Relaxed structures: CdTe/Zn0.25Mg0.75Se0.0625Te0.9375 on CdTe(001)

Each layer is strained to the substrate's lattice, and an alloy is one quasirandom cell.

Bulk Zn0.25Mg0.75Se0.0625Te0.9375, strained in its (001) plane (12 Mg, 1 Se, 15 Te and 4 Zn atoms), relaxed in r2SCAN+rVV10:
32
Lattice="9.232 0 0 0 9.232 0 0 0 12.111" pbc="T T T"
Mg 4.613 4.607 0.745
Zn 9.169 0.024 0.792
Zn 9.22 4.588 0.759
Mg 4.73 0.004 0.855
Se 7.022 0.026 2.166
Te 2.215 4.609 2.22
Te 7.009 4.621 2.235
Te 2.226 9.227 2.191
Mg 6.981 2.187 3.643
Mg 6.986 7.094 3.644
Mg 2.263 2.29 3.757
Mg 2.255 6.93 3.757
Te 4.648 2.289 5.209
Te 4.641 6.938 5.219
Te 9.208 2.219 5.335
Te 9.216 7.031 5.363
Zn 0.026 0.027 6.844
Mg 4.606 0.004 6.818
Mg 0.002 4.612 6.808
Mg 4.613 4.607 6.796
Te 6.924 4.613 8.344
Te 7.011 9.231 8.291
Te 2.225 0.067 8.364
Te 2.299 4.526 8.419
Zn 2.258 2.271 9.896
Mg 6.932 2.298 9.868
Mg 2.253 6.93 9.914
Mg 6.972 6.929 9.866
Te 4.534 2.267 11.326
Te 0.046 2.295 11.435
Te 4.633 6.957 11.375
Te 9.206 6.932 11.522

A superlattice of the two layers (24 Cd, 18 Mg, 2 Se, 46 Te and 6 Zn atoms), relaxed in r2SCAN:
96
Lattice="9.232 0 0 0 9.232 0 0 0 37.776" pbc="T T T"
Cd 4.645 4.62 0.744
Cd 9.21 4.616 0.801
Cd 4.624 9.227 0.783
Cd 9.23 9.227 0.836
Te 2.329 4.619 2.389
Te 6.911 4.617 2.441
Te 2.328 9.231 2.437
Te 6.911 9.23 2.454
Cd 2.32 2.32 4.058
Cd 6.919 2.31 4.08
Cd 2.319 6.914 4.061
Cd 6.92 6.921 4.082
Te 0.009 2.312 5.701
Te 4.613 2.312 5.717
Te 0.009 6.92 5.703
Te 4.614 6.919 5.718
Cd 0.004 0 7.343
Cd 0.003 4.615 7.349
Cd 4.616 0 7.351
Cd 4.617 4.616 7.359
Te 2.308 0 8.988
Te 6.927 0 8.988
Te 2.308 4.616 8.992
Te 6.927 4.616 8.992
Cd 2.311 2.307 10.629
Cd 6.921 2.308 10.633
Cd 2.311 6.924 10.629
Cd 6.922 6.924 10.633
Te 0.003 2.311 12.264
Te 4.612 2.31 12.278
Te 0.003 6.922 12.265
Te 4.613 6.922 12.278
Cd 0.001 0.001 13.898
Cd 4.61 0 13.919
Cd 0.009 4.616 13.908
Cd 4.602 4.616 13.929
Te 6.933 4.617 15.54
Te 6.933 9.231 15.538
Te 2.293 0 15.555
Te 2.293 4.618 15.588
Cd 2.273 2.292 17.219
Cd 6.945 2.309 17.174
Cd 2.266 6.942 17.225
Cd 6.952 6.923 17.181
Te 4.632 2.287 18.799
Te 4.632 6.946 18.795
Te 9.199 2.294 18.894
Te 9.201 6.936 18.902
Zn 9.14 0.007 20.338
Mg 4.627 4.619 20.302
Zn 9.204 4.605 20.293
Mg 4.748 9.23 20.374
Te 2.227 9.228 21.695
Se 7.013 9.228 21.729
Te 2.208 4.619 21.753
Te 7.015 4.629 21.798
Mg 6.986 2.17 23.188
Mg 6.992 7.077 23.222
Mg 2.259 2.28 23.284
Mg 2.257 6.951 23.296
Te 4.643 2.287 24.735
Te 4.632 6.945 24.77
Te 9.213 2.215 24.874
Te 9.229 7.027 24.917
Mg 4.606 4.599 26.326
Zn 0.025 0.028 26.399
Mg 4.599 0.018 26.36
Mg 0.005 4.602 26.355
Te 7.001 0.005 27.832
Te 2.229 0.078 27.907
Te 6.919 4.616 27.883
Te 2.303 4.533 27.958
Zn 2.263 2.279 29.444
Mg 6.943 2.297 29.412
Mg 2.261 6.942 29.444
Mg 6.96 6.939 29.409
Te 4.545 2.268 30.863
Te 4.627 6.968 30.921
Te 0.05 2.299 30.982
Te 9.208 6.939 31.054
Mg 4.607 4.603 32.383
Zn 9.226 4.594 32.42
Mg 4.726 0.017 32.509
Zn 9.17 0.025 32.456
Se 7.016 0.02 33.829
Te 2.229 0.004 33.869
Te 2.231 4.612 33.879
Te 6.993 4.598 33.867
Mg 6.971 2.18 35.305
Mg 6.974 7.06 35.272
Mg 2.28 2.3 35.435
Mg 2.277 6.931 35.425
Te 4.658 2.287 36.885
Te 4.664 6.944 36.867
Te 9.202 2.292 36.969
Te 9.195 6.936 36.955
